Relaxed surfaces of Bi2SbO6 (C2/c)

Miller indices refer to the conventional cell with roughly a = 36.5 Å, b = 5.0 Å, c = 5.6 Å, beta = 104.8°. A slab's termination, or an adsorbate's site, needn't be the most stable one. Unless it was free, the lattice is the bulk crystal's, which may come from another functional.

A (100) slab (8 Bi, 24 O and 4 Sb atoms), relaxed in r2SCAN:
36
Lattice="4.9877 0 0 0 5.5427 0 0 0 32.0626" pbc="T T F"
Bi 1.067 1.261 7.877
O 1.889 3.188 8.305
O 2.935 0.532 8.41
O 4.839 2.223 9.484
O 0.305 5.214 9.49
Sb 1.3 3.552 10.104
Sb 3.69 0.71 10.179
O 2.302 1.968 10.887
O 2.742 4.675 10.887
O 0.459 3.795 11.869
O 4.475 0.995 11.964
Bi 3.815 2.92 13.006
Bi 1.155 0.153 13.054
O 0.442 2.031 14.145
O 4.562 4.781 14.162
O 2.846 1.395 15.181
O 2.139 4.172 15.194
Bi 1.247 2.474 16.031
Bi 3.741 5.245 16.031
O 0.355 0.776 16.869
O 4.636 3.553 16.882
O 2.919 0.167 17.9
O 2.052 2.918 17.918
Bi 1.339 4.795 19.009
Bi 3.667 2.028 19.057
O 3.007 3.953 20.098
O 2.035 1.153 20.193
O 4.739 0.273 21.176
O 0.191 2.981 21.175
Sb 3.792 4.238 21.883
Sb 1.194 1.396 21.958
O 2.642 2.725 22.579
O 2.188 5.276 22.573
O 4.547 4.416 23.653
O 0.605 1.76 23.758
Bi 1.426 3.687 24.186

A (100) slab with OH added as an adsorbate (8 Bi, 1 H, 25 O and 4 Sb atoms, net moment 1 μB), relaxed in r2SCAN with the first 29 atoms held:
38
Lattice="4.9877 0 0 0 5.5427 0 0 0 32.0626" pbc="T T F"
Bi 1.067 1.261 6.627
O 1.889 3.188 7.055
O 2.935 0.532 7.16
O 4.839 2.223 8.234
O 0.305 5.214 8.24
Sb 3.69 0.71 8.929
Sb 1.3 3.552 8.854
O 2.302 1.968 9.637
O 2.742 4.675 9.637
O 0.459 3.795 10.619
O 4.475 0.995 10.714
Bi 1.155 0.153 11.804
Bi 3.815 2.92 11.756
O 0.442 2.031 12.895
O 4.562 4.781 12.912
O 2.846 1.395 13.931
O 2.139 4.172 13.944
Bi 1.247 2.474 14.781
Bi 3.741 5.245 14.781
O 0.355 0.776 15.619
O 4.636 3.553 15.632
O 2.919 0.167 16.65
O 2.052 2.918 16.668
Bi 3.667 2.028 17.807
Bi 1.339 4.795 17.759
O 3.007 3.953 18.848
O 2.035 1.153 18.943
O 4.739 0.273 19.926
O 0.191 2.981 19.925
Sb 3.779 4.236 20.639
Sb 1.2 1.403 20.702
O 2.677 2.682 21.311
O 2.18 5.283 21.3
O 4.476 4.428 22.444
O 0.584 1.74 22.509
Bi 1.344 3.653 22.962
O 1.143 3.494 25.105
H 1.786 4.08 25.53

A (100) slab with OH added as an adsorbate (8 Bi, 1 H, 25 O and 4 Sb atoms, net moment 1 μB), relaxed in HSE06+D4 with the first 29 atoms held:
38
Lattice="4.9877 0 0 0 5.5427 0 0 0 32.0626" pbc="T T F"
Bi 1.067 1.261 6.627
O 1.889 3.188 7.055
O 2.935 0.532 7.16
O 4.839 2.223 8.234
O 0.305 5.214 8.24
Sb 3.69 0.71 8.929
Sb 1.3 3.552 8.854
O 2.302 1.968 9.637
O 2.742 4.675 9.637
O 0.459 3.795 10.619
O 4.475 0.995 10.714
Bi 1.155 0.153 11.804
Bi 3.815 2.92 11.756
O 0.442 2.031 12.895
O 4.562 4.781 12.912
O 2.846 1.395 13.931
O 2.139 4.172 13.944
Bi 1.247 2.474 14.781
Bi 3.741 5.245 14.781
O 0.355 0.776 15.619
O 4.636 3.553 15.632
O 2.919 0.167 16.65
O 2.052 2.918 16.668
Bi 3.667 2.028 17.807
Bi 1.339 4.795 17.759
O 3.007 3.953 18.848
O 2.035 1.153 18.943
O 4.739 0.273 19.926
O 0.191 2.981 19.925
Sb 3.781 4.239 20.621
Sb 1.199 1.398 20.684
O 2.659 2.702 21.282
O 2.189 5.29 21.278
O 4.492 4.414 22.406
O 0.598 1.747 22.478
Bi 1.355 3.652 22.896
O 1.265 3.512 25.045
H 1.884 4.15 25.425

A (100) slab (8 Bi, 24 O and 4 Sb atoms), relaxed in HSE06+D4 with the first 29 atoms held:
36
Lattice="4.9877 0 0 0 5.5427 0 0 0 32.0626" pbc="T T F"
Bi 1.067 1.261 6.627
O 1.889 3.188 7.055
O 2.935 0.532 7.16
O 4.839 2.223 8.234
O 0.305 5.214 8.24
Sb 3.69 0.71 8.929
Sb 1.3 3.552 8.854
O 2.302 1.968 9.637
O 2.742 4.675 9.637
O 0.459 3.795 10.619
O 4.475 0.995 10.714
Bi 1.155 0.153 11.804
Bi 3.815 2.92 11.756
O 0.442 2.031 12.895
O 4.562 4.781 12.912
O 2.846 1.395 13.931
O 2.139 4.172 13.944
Bi 1.247 2.474 14.781
Bi 3.741 5.245 14.781
O 0.355 0.776 15.619
O 4.636 3.553 15.632
O 2.919 0.167 16.65
O 2.052 2.918 16.668
Bi 3.667 2.028 17.807
Bi 1.339 4.795 17.759
O 3.007 3.953 18.848
O 2.035 1.153 18.943
O 4.739 0.273 19.926
O 0.191 2.981 19.925
Sb 3.792 4.24 20.617
Sb 1.193 1.395 20.691
O 2.632 2.737 21.296
O 2.193 5.281 21.296
O 4.553 4.406 22.372
O 0.618 1.765 22.48
Bi 1.429 3.687 22.889
